Relaxed point defects in Tl4Sr5O7 (P21/m)

Each is one defect in a periodic cell, named by the atoms that it adds and removes. Nearby atoms may have rearranged, and its site needn't be the most stable one. Unless it was free, the lattice is the bulk crystal's, which may come from another functional.

One interstitial Tl atom (O42Sr30Tl25, charge +3), relaxed in r2SCAN+rVV10:
97
Lattice="0 10.7161 0 -4.1099 0 11.5245 15.0488 0 -0.0089" pbc="T T T"
Tl 9.334 2.832 0.489
Tl 9.147 6.249 0.478
Tl 9.335 9.664 0.492
Tl 12.255 0.891 1.08
Tl 12.283 4.491 1.079
Tl 12.282 8.006 1.079
O 7.905 0.89 1.65
Tl 0.266 2.672 1.691
Tl 0.314 6.249 1.696
Tl 0.264 9.827 1.688
O 7.953 4.476 1.793
O 7.955 8.022 1.795
O 10.993 2.676 2.398
Tl 3.377 4.474 2.379
O 11.022 6.249 2.387
Tl 3.378 8.02 2.378
O 10.993 9.823 2.399
Tl 3.255 0.888 2.702
Sr 6.575 2.725 2.901
Sr 6.594 6.249 2.928
Sr 6.575 9.773 2.901
O -0.943 0.892 3.018
O -0.932 4.45 3.011
O -0.932 8.05 3.01
Sr 9.664 0.891 3.53
Sr 9.686 4.477 3.568
Sr 9.687 8.021 3.569
O 2.158 2.631 3.706
O 2.166 6.248 3.665
O 2.158 9.865 3.707
O 5.159 0.892 4.102
Sr 12.78 6.25 4.138
Sr 12.761 2.674 4.159
O 5.24 4.465 4.18
O 5.24 8.036 4.18
Sr 12.761 9.825 4.16
O 8.253 2.664 4.749
O 8.253 9.834 4.748
Sr 0.816 4.458 4.835
O 8.273 6.25 4.786
Sr 0.815 8.04 4.834
Sr 0.758 0.891 4.909
O 11.404 0.892 5.424
O 11.423 4.464 5.419
O 11.424 8.036 5.421
Sr 3.914 2.713 5.504
Sr 3.917 6.25 5.468
Sr 3.915 9.787 5.504
O -0.489 6.25 6.027
Sr 7.032 0.891 6.062
O -0.507 2.679 6.091
Sr 7.008 4.47 6.087
Sr 7.008 8.029 6.087
O -0.508 9.821 6.091
Sr 10.113 2.683 6.663
Sr 10.106 6.251 6.66
Sr 10.114 9.819 6.664
O 2.651 0.892 6.777
O 2.642 4.454 6.797
O 2.639 8.046 6.796
Sr -1.867 4.5 7.233
Sr -1.865 8.003 7.237
Sr -1.871 0.892 7.302
O 5.692 2.686 7.321
O 5.691 9.811 7.322
O 5.67 6.249 7.373
O 8.797 0.893 7.836
O 8.796 4.463 7.856
O 8.796 8.04 7.855
Sr 1.237 2.664 8.026
Sr 1.225 6.25 7.969
Sr 1.237 9.837 8.026
Sr 4.451 0.892 8.526
O 11.892 2.722 8.492
O 11.847 6.251 8.482
O 11.892 9.781 8.493
Sr 4.365 4.476 8.657
Sr 4.365 8.022 8.658
O -0.215 0.893 9.135
Tl 7.574 2.681 9.142
O -0.188 4.464 9.069
O -0.184 8.037 9.074
Tl 7.575 9.821 9.142
Tl 7.541 6.252 9.155
O 2.941 6.249 9.75
Tl 10.566 0.891 9.825
O 3.082 2.609 9.773
Tl 10.541 4.534 9.777
Tl 10.544 7.971 9.777
O 3.082 9.89 9.772
Tl -1.576 2.964 10.218
Tl -1.57 9.546 10.225
Tl -1.358 6.251 10.407
Tl 1.884 4.483 11.138
Tl 1.879 8.016 11.135
Tl 2.62 0.89 11.188
Tl -0.101 0.906 11.502

One interstitial Tl atom (O42Sr30Tl25, charge +1), relaxed in r2SCAN+rVV10:
97
Lattice="0 10.7161 0 -4.1099 0 11.5245 15.0488 0 -0.0089" pbc="T T T"
Tl 9.148 2.679 0.467
Tl 9.172 6.297 0.506
Tl 9.172 9.781 0.508
Tl 4.278 2.675 0.628
Tl 12.224 0.896 1.085
Tl 12.222 4.461 1.086
Tl 12.231 8.037 1.078
Tl 0.282 2.678 1.71
Tl 0.249 6.25 1.709
Tl 0.251 9.823 1.709
O 7.921 0.896 1.783
O 7.918 4.465 1.781
O 7.956 8.038 1.834
O 10.999 2.678 2.411
O 10.993 6.257 2.407
Tl 3.345 8.034 2.394
O 10.994 9.816 2.406
Tl 3.289 0.715 2.572
Tl 3.287 4.636 2.572
Sr 6.566 6.264 2.906
Sr 6.566 9.811 2.903
O -0.958 0.89 3.034
Sr 6.627 2.678 2.988
O -0.956 4.467 3.034
O -0.967 8.037 3.013
Sr 9.675 0.882 3.547
Sr 9.675 4.473 3.546
Sr 9.675 8.037 3.583
O 2.141 2.679 3.687
O 2.108 6.278 3.769
O 2.101 9.794 3.765
O 5.215 0.877 4.198
Sr 12.752 2.679 4.163
O 5.217 4.48 4.197
Sr 12.754 6.258 4.165
O 5.229 8.038 4.186
Sr 12.753 9.814 4.166
O 8.273 2.679 4.799
O 8.26 6.245 4.777
O 8.258 9.828 4.777
Sr 0.773 0.905 4.876
Sr 0.773 4.452 4.877
Sr 0.772 8.037 4.87
O 11.395 0.886 5.415
O 11.394 4.473 5.414
Sr 3.899 2.679 5.471
Sr 3.911 6.27 5.51
O 11.426 8.036 5.456
Sr 3.906 9.8 5.51
Sr 6.996 0.876 6.092
O -0.54 2.678 6.074
Sr 6.995 4.48 6.093
O -0.542 6.255 6.064
Sr 7.002 8.035 6.074
O -0.542 9.818 6.063
Sr 10.085 2.679 6.654
Sr 10.092 6.258 6.679
Sr 10.094 9.816 6.677
O 2.638 0.903 6.765
O 2.638 4.452 6.767
O 2.629 8.034 6.768
Sr -1.891 0.849 7.247
Sr -1.891 4.508 7.247
O 5.684 2.676 7.331
O 5.689 9.819 7.346
O 5.689 6.251 7.35
Sr -1.867 8.037 7.357
O 8.777 0.888 7.861
O 8.777 4.47 7.862
O 8.766 8.038 7.854
Sr 1.221 2.678 8.038
Sr 1.213 6.237 7.972
Sr 1.213 9.834 7.969
O 11.828 2.678 8.389
O 11.829 6.252 8.486
O 11.83 9.821 8.486
Sr 4.381 0.9 8.599
Sr 4.381 4.452 8.6
Sr 4.375 8.035 8.645
O -0.218 0.915 9.054
O -0.22 4.44 9.053
O -0.086 8.036 9.112
Tl 7.566 2.678 9.158
Tl 7.556 6.263 9.155
Tl 7.556 9.811 9.154
O 3.029 6.27 9.644
O 3.024 9.798 9.641
Tl 10.568 0.84 9.797
O 3.025 2.674 9.77
Tl 10.567 4.518 9.797
Tl 10.642 8.037 9.813
Tl -1.621 2.679 10.039
Tl -1.313 6.226 10.437
Tl -1.314 9.845 10.439
Tl 1.786 8.031 11.029
Tl 2.112 0.703 11.087
Tl 2.118 4.648 11.096

One interstitial Tl atom (O42Sr30Tl25, charge +2, atomic moments summing to 0.8 μB), loosely relaxed in r2SCAN+rVV10:
97
Lattice="0 10.7161 0 -4.1099 0 11.5245 15.0488 0 -0.0089" pbc="T T T"
Tl 9.184 2.677 0.474
Tl 9.175 6.305 0.503
Tl 9.176 9.77 0.504
Tl 4.177 2.675 0.612
Tl 12.221 0.892 1.074
Tl 12.221 4.464 1.074
Tl 12.225 8.036 1.066
Tl 0.292 2.677 1.718
Tl 0.248 6.247 1.682
Tl 0.248 9.826 1.681
O 7.896 0.888 1.753
O 7.893 4.47 1.75
O 7.954 8.038 1.832
O 10.98 2.678 2.398
O 10.988 6.253 2.4
Tl 3.377 8.037 2.384
O 10.988 9.818 2.4
Tl 3.307 0.766 2.622
Tl 3.306 4.596 2.615
Sr 6.573 6.268 2.919
Sr 6.574 9.805 2.919
O -0.951 0.893 3.017
Sr 6.6 2.678 2.963
O -0.951 4.463 3.017
O -0.949 8.037 3.004
Sr 9.659 0.882 3.542
Sr 9.658 4.473 3.541
Sr 9.672 8.036 3.586
O 2.148 2.677 3.717
O 2.146 6.249 3.743
O 2.146 9.825 3.74
Sr 12.746 2.678 4.145
O 5.2 0.874 4.197
O 5.203 4.484 4.197
Sr 12.758 6.263 4.153
O 5.224 8.038 4.188
Sr 12.758 9.81 4.154
O 8.255 2.678 4.788
O 8.251 6.245 4.785
Sr 0.782 8.037 4.848
O 8.251 9.828 4.786
Sr 0.769 0.904 4.869
Sr 0.77 4.452 4.868
O 11.387 0.887 5.4
O 11.387 4.47 5.399
O 11.431 8.036 5.448
Sr 3.908 2.68 5.501
Sr 3.918 6.274 5.53
Sr 3.918 9.797 5.532
Sr 7.002 0.883 6.102
O -0.537 2.679 6.055
Sr 7.001 4.473 6.101
O -0.518 6.262 6.057
Sr 6.993 8.036 6.095
O -0.521 9.811 6.055
Sr 10.087 2.679 6.647
Sr 10.097 6.26 6.674
Sr 10.098 9.814 6.675
O 2.641 0.894 6.775
O 2.641 4.462 6.776
O 2.626 8.035 6.799
Sr -1.895 0.845 7.211
Sr -1.896 4.512 7.21
O 5.682 2.676 7.348
Sr -1.864 8.037 7.338
O 5.675 6.255 7.378
O 5.674 9.814 7.378
O 8.79 0.892 7.861
O 8.79 4.466 7.861
O 8.773 8.037 7.858
Sr 1.237 2.678 8.006
Sr 1.212 6.233 7.979
Sr 1.212 9.84 7.979
O 11.872 2.68 8.411
O 11.844 6.253 8.485
O 11.845 9.82 8.487
Sr 4.383 0.901 8.616
Sr 4.384 4.452 8.614
Sr 4.347 8.034 8.682
O -0.235 0.929 9.023
O -0.234 4.429 9.022
O -0.094 8.037 9.123
Tl 7.586 2.679 9.169
Tl 7.563 6.268 9.167
Tl 7.564 9.805 9.167
O 2.98 6.225 9.724
O 2.981 9.839 9.718
Tl 10.567 0.818 9.803
O 3.021 2.677 9.764
Tl 10.567 4.54 9.802
Tl 10.649 8.036 9.806
Tl -1.577 2.681 9.948
Tl -1.315 6.212 10.422
Tl -1.315 9.863 10.423
Tl 2.123 0.782 11.112
Tl 2.128 4.56 11.113
Tl 1.738 8.033 11.075

O in place of one Sr atom (O43Sr29Tl24, charge +2), loosely relaxed in r2SCAN+rVV10:
96
Lattice="0 10.7161 0 -4.1099 0 11.5245 15.0488 0 -0.0089" pbc="T T T"
Tl 9.125 6.278 0.403
Tl 9.146 9.797 0.403
Tl 9.01 2.679 0.67
Tl 12.25 0.778 0.949
Tl 12.265 4.575 0.951
Tl 12.281 8.043 1.081
O 7.956 0.937 1.741
O 7.946 4.422 1.731
Tl 0.39 6.242 1.718
Tl 0.375 2.67 1.77
O 8.013 8.039 1.752
Tl 0.387 9.83 1.767
O 10.722 2.684 2.042
Tl 3.395 8.03 2.317
Tl 3.396 0.886 2.36
Tl 3.413 4.47 2.384
O 11.064 6.238 2.384
O 11.074 9.844 2.399
O -0.868 0.904 2.931
Sr 6.523 2.677 2.944
O -0.887 4.449 2.92
Sr 6.614 6.266 2.866
Sr 6.611 9.809 2.862
O -0.872 8.052 2.977
Sr 9.742 8.045 3.52
Sr 9.678 0.861 3.56
O 2.157 2.69 3.618
Sr 9.669 4.5 3.553
O 2.148 6.226 3.612
O 2.127 9.84 3.621
O 5.274 0.881 4.139
Sr 12.764 2.674 4.076
O 5.27 4.473 4.146
Sr 12.837 6.245 4.139
O 5.316 8.028 4.094
Sr 12.836 9.856 4.17
O 8.292 2.677 4.746
O 8.302 6.253 4.73
O 8.303 9.827 4.734
Sr 0.854 8.028 4.831
Sr 0.848 4.418 4.914
Sr 0.848 0.958 4.951
O 11.447 0.918 5.401
O 11.441 4.466 5.364
Sr 3.953 6.269 5.399
O 11.476 8.05 5.406
Sr 3.974 9.785 5.372
Sr 3.873 2.677 5.501
O -0.706 2.702 5.846
Sr 7.034 8.039 6.045
Sr 7.015 0.886 6.059
Sr 7.02 4.465 6.054
O -0.483 6.246 6.06
O -0.476 9.847 6.073
O 2.789 0.749 6.635
Sr 10.152 6.259 6.639
Sr 10.14 2.696 6.661
O 2.752 4.586 6.673
O 2.648 8.012 6.722
Sr 10.168 9.846 6.674
O 5.696 2.676 7.298
Sr -1.794 4.437 7.291
O 5.716 6.242 7.339
Sr -1.825 8.061 7.264
O 5.718 9.804 7.341
Sr -1.735 0.989 7.38
O 8.802 0.914 7.836
O 8.796 4.475 7.833
O 8.817 8.046 7.797
Sr 1.339 9.836 7.898
Sr 1.242 6.15 7.964
Sr 4.347 0.866 8.538
O 11.869 2.749 8.511
O 11.871 6.283 8.462
O 11.915 9.836 8.507
Sr 4.343 4.455 8.558
Sr 4.339 8.006 8.58
O 0.296 1.153 8.906
Tl 7.507 2.671 9.111
Tl 7.534 6.264 9.103
O -0.122 8.106 9.108
Tl 7.557 9.828 9.104
O -0.37 4.723 9.382
Tl 10.521 4.537 9.738
O 2.947 6.221 9.722
O 3.001 9.782 9.726
Tl 10.628 0.931 9.791
Tl 10.488 8.036 9.764
O -0.744 0.998 9.901
O 3.996 2.643 10.301
Tl -1.51 6.446 10.323
Tl -1.65 3.084 10.546
Tl -1.606 9.554 10.458
Tl 1.815 4.453 11.031
Tl 1.809 8.041 11.018
Tl 1.937 0.908 11.055

O in place of one Sr atom (O43Sr29Tl24, charge -2), loosely relaxed in r2SCAN+rVV10:
96
Lattice="0 10.7161 0 -4.1099 0 11.5245 15.0488 0 -0.0089" pbc="T T T"
Tl 9.119 2.687 0.545
Tl 9.107 6.248 0.544
Tl 9.104 9.841 0.544
Tl 12.148 8.015 1.016
Tl 12.179 0.895 1.124
Tl 12.172 4.453 1.128
Tl 0.322 9.838 1.643
Tl 0.241 2.673 1.697
Tl 0.29 6.216 1.655
O 7.986 0.899 1.872
O 7.992 4.486 1.855
O 7.95 8.049 1.888
Tl 3.367 0.896 2.362
Tl 3.364 4.475 2.359
O 10.977 6.259 2.417
Tl 3.387 8.039 2.358
O 10.99 9.817 2.411
O 10.986 2.674 2.466
Sr 6.523 2.694 2.837
Sr 6.615 6.247 2.943
O -0.842 8.002 2.924
Sr 6.61 9.848 2.946
O -0.96 0.899 2.993
O -0.972 4.426 3.015
O 2.148 6.241 3.645
Sr 9.696 8.046 3.63
O 2.141 9.829 3.64
Sr 9.656 0.964 3.708
O 2.13 2.68 3.657
Sr 9.672 4.408 3.722
Sr 12.794 6.268 4.144
Sr 12.874 9.698 4.051
O 5.209 0.89 4.153
O 5.205 4.489 4.152
O 5.253 8.045 4.175
Sr 12.68 2.701 4.28
O 8.038 2.702 4.624
Sr 0.774 0.897 4.809
Sr 0.781 4.464 4.813
O 8.272 6.257 4.832
Sr 0.851 8.028 4.801
O 8.284 9.845 4.839
O 11.702 0.541 5.229
Sr 3.935 2.687 5.427
O 11.559 4.672 5.362
Sr 3.939 6.247 5.44
O 11.453 8.054 5.44
Sr 3.937 9.842 5.434
O 10.924 1.603 5.929
O -0.491 6.274 6.03
O -0.491 9.799 6.009
Sr 7.073 0.969 6.122
O -0.536 2.678 6.055
Sr 7.058 4.424 6.114
Sr 7.019 8.05 6.119
O 2.632 0.908 6.703
O 2.632 4.464 6.706
Sr 10.135 6.191 6.705
O 2.648 8.044 6.7
Sr 10.107 9.948 6.729
Sr -1.952 0.967 7.335
O 5.646 2.688 7.342
Sr -1.952 4.435 7.315
O 5.65 6.256 7.327
Sr -1.871 8.057 7.282
O 5.643 9.838 7.316
Sr 1.211 2.69 7.93
Sr 1.219 6.258 7.909
O 8.831 8.07 7.857
Sr 1.216 9.838 7.9
O 8.682 4.616 7.982
O 8.613 0.739 8.06
O 11.892 6.27 8.503
O 11.886 9.846 8.484
Sr 4.339 0.902 8.604
Sr 4.339 4.472 8.608
Sr 4.347 8.047 8.616
O -2.941 2.713 8.825
O -0.105 0.881 9.044
O -0.089 4.501 9.059
O -0.096 8.051 9.06
Tl 7.641 2.7 9.161
Tl 7.539 6.29 9.188
Tl 7.495 9.78 9.216
O 2.946 9.829 9.647
O 2.947 2.685 9.667
O 2.951 6.264 9.654
Tl 10.601 0.972 9.785
Tl 10.606 4.43 9.786
Tl 10.626 8.054 9.766
Tl -1.306 6.257 10.374
Tl -1.301 9.847 10.37
Tl -1.247 2.701 10.488
Tl 1.812 0.89 10.998
Tl 1.807 4.488 11.002
Tl 1.814 8.048 11.003

O in place of one Sr atom (O43Sr29Tl24, charge -4), loosely relaxed in r2SCAN+rVV10:
96
Lattice="0 10.7161 0 -4.1099 0 11.5245 15.0488 0 -0.0089" pbc="T T T"
Tl 9.134 2.681 0.529
Tl 9.156 6.255 0.585
Tl 9.155 9.817 0.583
Tl 12.211 0.897 0.909
Tl 12.212 4.463 0.911
Tl 12.076 8.037 1.095
Tl 0.232 2.678 1.445
Tl 0.255 6.246 1.578
Tl 0.258 9.828 1.577
O 7.987 0.884 1.85
O 7.985 4.475 1.852
O 7.928 8.036 1.893
Tl 3.381 0.917 2.3
O 10.997 2.678 2.345
Tl 3.38 4.44 2.3
Tl 3.409 8.035 2.298
O 10.85 6.349 2.495
O 10.85 9.724 2.495
O -0.964 0.895 2.877
Sr 6.568 2.677 2.851
O -0.965 4.46 2.876
Sr 6.622 6.23 2.94
O -0.917 8.037 2.919
Sr 6.624 9.844 2.934
O 2.242 2.678 3.647
O 2.185 6.251 3.579
O 2.184 9.821 3.578
Sr 9.698 0.94 3.656
Sr 9.699 4.414 3.656
Sr 9.628 8.037 3.707
O 5.245 0.876 4.109
Sr 12.732 2.679 4.124
O 5.243 4.478 4.108
Sr 12.762 6.259 4.068
Sr 12.759 9.813 4.068
O 5.282 8.04 4.165
O 8.116 2.678 4.645
Sr 0.802 0.907 4.679
Sr 0.801 4.449 4.679
Sr 0.848 8.036 4.701
O 8.262 6.203 4.864
O 8.259 9.869 4.865
O 11.571 0.78 5.316
O 11.57 4.579 5.316
Sr 3.966 2.677 5.374
Sr 3.962 6.23 5.386
O 11.46 8.035 5.425
Sr 3.956 9.844 5.389
O -0.441 6.238 5.91
O -0.441 9.836 5.909
O -0.499 2.679 5.952
Sr 7.042 8.032 6.127
Sr 7.101 0.974 6.158
Sr 7.102 4.386 6.157
O 2.638 0.892 6.634
O 2.641 4.465 6.631
O 2.673 8.034 6.631
Sr 10.182 6.147 6.721
Sr 10.183 9.927 6.718
Sr -1.763 8.037 7.146
O 5.558 2.678 7.203
Sr -1.921 0.95 7.254
Sr -1.922 4.408 7.253
O 5.658 6.241 7.288
O 5.66 9.828 7.283
Sr 1.242 2.68 7.83
Sr 1.256 6.235 7.814
O 8.884 8.039 7.823
Sr 1.255 9.835 7.813
O 8.717 0.751 8.058
O 8.719 4.606 8.058
O 12.055 6.344 8.344
O 12.056 9.729 8.343
Sr 4.374 0.91 8.541
Sr 4.37 4.444 8.544
Sr 4.364 8.036 8.579
O -2.954 2.68 8.759
O -0.054 0.875 8.97
O -0.056 4.482 8.971
O -0.018 8.035 8.982
Tl 7.58 6.301 9.208
Tl 7.574 9.773 9.209
Tl 7.673 2.678 9.323
O 2.953 2.674 9.587
O 2.968 6.244 9.569
O 2.968 9.828 9.569
Tl 10.759 8.038 9.675
Tl 10.652 0.933 9.871
Tl 10.652 4.425 9.871
Tl -1.304 6.248 10.258
Tl -1.301 9.823 10.255
Tl -1.214 2.678 10.401
Tl 1.833 0.875 10.928
Tl 1.832 4.478 10.923
Tl 1.816 8.035 10.915
O 9.354 2.679 11.184

O in place of one Sr atom (O43Sr29Tl24, charge +1, atomic moments summing to 0.9 μB), loosely relaxed in r2SCAN+rVV10:
96
Lattice="0 10.7161 0 -4.1099 0 11.5245 15.0488 0 -0.0089" pbc="T T T"
Tl 9.12 6.274 0.424
Tl 9.151 9.788 0.424
Tl 9.012 2.691 0.671
Tl 12.262 0.784 0.991
Tl 12.259 4.581 0.995
Tl 12.279 8.046 1.105
O 7.941 0.935 1.737
Tl 0.295 2.674 1.744
O 7.947 4.428 1.747
Tl 0.314 6.242 1.704
O 8.01 8.036 1.768
Tl 0.317 9.843 1.751
O 10.713 2.68 2.058
Tl 3.352 8.034 2.304
Tl 3.358 0.896 2.355
Tl 3.372 4.475 2.373
O 11.047 6.249 2.402
O 11.055 9.842 2.414
Sr 6.514 2.681 2.943
Sr 6.606 6.261 2.867
Sr 6.606 9.809 2.861
O -0.938 0.901 2.986
O -0.953 4.46 2.969
O -0.941 8.052 3.021
Sr 9.723 8.043 3.548
Sr 9.666 0.866 3.573
O 2.155 2.691 3.628
Sr 9.667 4.5 3.568
O 2.137 6.234 3.614
O 2.121 9.846 3.623
O 5.274 0.878 4.127
Sr 12.725 2.683 4.099
O 5.265 4.475 4.138
O 5.321 8.029 4.088
Sr 12.806 6.245 4.189
Sr 12.811 9.851 4.215
O 8.289 6.247 4.739
O 8.288 9.83 4.736
O 8.282 2.679 4.751
Sr 0.831 8.034 4.821
Sr 0.84 0.959 4.943
Sr 0.83 4.421 4.9
O 11.418 0.914 5.415
O 11.407 4.467 5.391
Sr 3.944 6.27 5.389
O 11.446 8.05 5.437
Sr 3.964 9.787 5.359
Sr 3.871 2.674 5.494
O -0.717 2.707 5.83
Sr 7.002 0.888 6.053
Sr 7.002 4.462 6.053
O -0.485 6.247 6.056
Sr 7.033 8.036 6.05
O -0.475 9.847 6.08
O 2.799 0.744 6.613
Sr 10.142 2.688 6.681
O 2.767 4.582 6.652
Sr 10.146 6.257 6.668
O 2.665 8.021 6.71
Sr 10.163 9.847 6.7
O 5.694 2.673 7.302
Sr -1.781 4.435 7.305
O 5.711 6.24 7.346
Sr -1.816 8.055 7.296
O 5.716 9.802 7.342
Sr -1.724 0.991 7.359
O 8.778 0.914 7.842
O 8.778 4.468 7.839
O 8.805 8.045 7.818
Sr 1.249 6.145 7.933
Sr 1.341 9.822 7.879
Sr 4.335 0.864 8.516
O 11.876 2.732 8.503
Sr 4.328 4.448 8.55
O 11.874 6.266 8.459
O 11.918 9.842 8.497
Sr 4.34 8.005 8.576
O 0.48 1.29 8.722
Tl 7.515 2.671 9.131
Tl 7.551 6.258 9.119
O -0.061 8.081 9.073
Tl 7.569 9.826 9.118
O -0.272 4.677 9.307
O -0.563 1.02 9.673
O 2.947 6.221 9.712
O 2.998 9.783 9.72
Tl 10.678 0.917 9.795
Tl 10.579 4.517 9.753
Tl 10.567 8.033 9.775
O 4.012 2.626 10.29
Tl -1.418 6.395 10.399
Tl -1.486 9.599 10.508
Tl -1.514 3.038 10.554
Tl 1.958 0.915 11.041
Tl 1.75 4.466 10.982
Tl 1.769 8.036 10.971

O in place of one Sr atom (O43Sr29Tl24, charge -3, atomic moments summing to 0.8 μB), loosely relaxed in r2SCAN+rVV10:
96
Lattice="0 10.7161 0 -4.1099 0 11.5245 15.0488 0 -0.0089" pbc="T T T"
Tl 9.122 2.677 0.511
Tl 9.121 6.239 0.538
Tl 9.153 9.803 0.552
Tl 12.2 0.913 0.954
Tl 12.194 4.474 1.053
Tl 12.111 8.041 1.065
Tl 0.246 2.683 1.493
Tl 0.274 6.257 1.595
Tl 0.262 9.845 1.577
O 7.992 0.87 1.834
O 7.987 4.471 1.846
O 7.941 8.02 1.871
Tl 3.388 0.91 2.314
Tl 3.382 4.451 2.312
Tl 3.408 8.038 2.31
O 10.995 2.701 2.371
O 10.934 6.269 2.428
O 10.891 9.716 2.46
Sr 6.554 2.67 2.834
O -0.95 0.902 2.897
O -0.982 4.481 2.908
Sr 6.61 6.225 2.921
O -0.896 8.049 2.916
Sr 6.622 9.827 2.921
Sr 9.703 0.929 3.638
O 2.217 2.685 3.637
O 2.171 6.257 3.592
Sr 9.661 8.002 3.645
O 2.173 9.829 3.582
Sr 9.686 4.404 3.675
O 5.256 0.871 4.12
Sr 12.725 2.685 4.149
O 5.248 4.479 4.12
Sr 12.783 6.282 4.099
Sr 12.78 9.809 4.06
O 5.285 8.033 4.168
O 8.109 2.666 4.633
Sr 0.816 0.912 4.704
Sr 0.807 4.46 4.71
Sr 0.85 8.045 4.726
O 8.272 6.21 4.843
O 8.283 9.844 4.834
O 11.575 0.758 5.305
O 11.569 4.604 5.324
Sr 3.954 2.679 5.373
Sr 3.947 6.234 5.392
O 11.456 8.039 5.425
Sr 3.959 9.839 5.386
O -0.462 6.258 5.947
O -0.46 9.842 5.938
O -0.507 2.689 5.966
Sr 7.102 0.958 6.135
Sr 7.096 4.391 6.146
Sr 7.045 8.03 6.117
O 2.646 0.89 6.647
O 2.674 8.042 6.649
O 2.637 4.469 6.652
Sr 10.163 6.149 6.723
Sr 10.165 9.898 6.659
Sr -1.892 0.948 7.23
O 5.579 2.67 7.205
Sr -1.788 8.055 7.196
Sr -1.928 4.431 7.269
O 5.662 6.242 7.286
O 5.676 9.827 7.292
Sr 1.236 2.682 7.849
Sr 1.244 6.249 7.842
O 8.876 8.042 7.825
Sr 1.255 9.839 7.84
O 8.763 0.77 8.038
O 8.699 4.612 8.073
O 12.016 6.349 8.372
O 11.979 9.795 8.394
Sr 4.379 0.908 8.554
Sr 4.374 4.449 8.552
Sr 4.368 8.035 8.59
O -2.986 2.671 8.725
O -0.07 0.879 8.982
O -0.077 4.482 8.986
O -0.043 8.053 9.001
Tl 7.539 6.321 9.201
Tl 7.57 9.76 9.198
Tl 7.641 2.707 9.314
Tl 10.655 0.975 9.574
O 2.962 2.677 9.597
O 2.968 6.245 9.589
O 2.975 9.83 9.587
Tl 10.707 8.031 9.715
Tl 10.6 4.461 9.92
Tl -1.318 6.263 10.282
Tl -1.281 9.851 10.307
Tl -1.218 2.678 10.406
Tl 1.847 0.884 10.943
O 9.557 2.404 10.882
Tl 1.821 4.476 10.939
Tl 1.821 8.039 10.933

O in place of one Tl atom (O43Sr30Tl23, charge +1), loosely relaxed in r2SCAN+rVV10:
96
Lattice="0 10.7161 0 -4.1099 0 11.5245 15.0488 0 -0.0089" pbc="T T T"
Tl 9.127 6.338 0.429
Tl 8.989 9.877 0.43
Tl 8.937 2.665 0.728
Tl 12.217 0.801 1.013
Tl 12.224 4.563 1.01
Tl 12.229 8.059 1.102
Tl 0.264 2.675 1.693
Tl 0.276 6.258 1.71
Tl 0.28 9.835 1.711
O 7.902 0.984 1.832
O 7.906 4.46 1.757
O 7.947 8.085 1.787
O 10.697 2.68 2.104
Tl 3.349 4.47 2.347
Tl 3.37 0.896 2.375
O 10.998 6.253 2.409
Tl 3.333 8.052 2.359
O 11.01 9.843 2.407
Sr 6.56 6.291 2.896
Sr 6.528 9.845 2.875
O -0.989 0.91 3.027
Sr 6.479 2.693 2.967
O -1.002 4.451 3.015
O -0.952 8.05 3.019
Sr 9.681 8.056 3.545
Sr 9.633 0.864 3.604
O 2.152 2.676 3.646
Sr 9.634 4.509 3.575
O 2.114 6.239 3.65
O 2.144 9.849 3.663
O 5.236 0.895 4.202
Sr 12.754 2.681 4.163
O 5.245 4.485 4.179
Sr 12.772 6.269 4.186
O 5.245 8.049 4.157
Sr 12.77 9.821 4.187
O 8.26 6.26 4.742
Sr 0.788 0.895 4.825
O 8.25 2.689 4.767
Sr 0.785 4.456 4.814
O 8.248 9.829 4.752
Sr 0.803 8.052 4.857
O 11.381 0.922 5.39
O 11.398 4.446 5.392
Sr 3.908 6.243 5.394
Sr 3.896 2.673 5.483
O 11.416 8.047 5.454
Sr 3.906 9.83 5.478
Sr 6.972 0.882 6.102
O -0.521 2.679 6.053
Sr 7.002 4.469 6.065
O -0.512 6.248 6.061
Sr 6.998 8.047 6.053
O -0.508 9.839 6.075
Sr 10.073 2.685 6.689
Sr 10.128 6.26 6.695
O 2.66 8.01 6.709
Sr 10.092 9.823 6.699
O 2.65 0.923 6.8
O 2.642 4.422 6.778
Sr -1.928 0.895 7.299
O 5.677 2.666 7.328
Sr -1.867 4.461 7.327
O 5.698 6.243 7.275
Sr -1.827 8.058 7.361
O 5.681 9.808 7.37
O 8.77 8.028 7.836
O 8.753 0.898 7.866
O 8.762 4.476 7.858
Sr 1.172 2.632 7.971
Sr 1.255 6.236 7.967
Sr 1.247 9.888 8.069
O 11.804 2.699 8.461
O 11.879 6.254 8.485
Sr 4.396 7.93 8.528
O 11.824 9.821 8.473
Sr 4.46 4.507 8.555
Sr 4.351 0.863 8.752
O -0.279 0.966 9.025
Tl 7.525 2.675 9.15
O -0.094 4.441 9.05
Tl 7.615 6.261 9.141
O -0.049 8.034 9.125
Tl 7.56 9.805 9.148
O 3.15 9.516 9.639
O 2.989 6.157 9.729
Tl 10.657 0.899 9.805
Tl 10.67 4.454 9.815
Tl 10.691 8.058 9.827
O 2.453 0.022 10.101
O 4.087 2.904 10.304
Tl -1.277 2.675 10.429
Tl -1.279 6.209 10.411
Tl -1.202 9.927 10.455
Tl 2.039 4.387 11.102
Tl 1.759 7.933 11.056
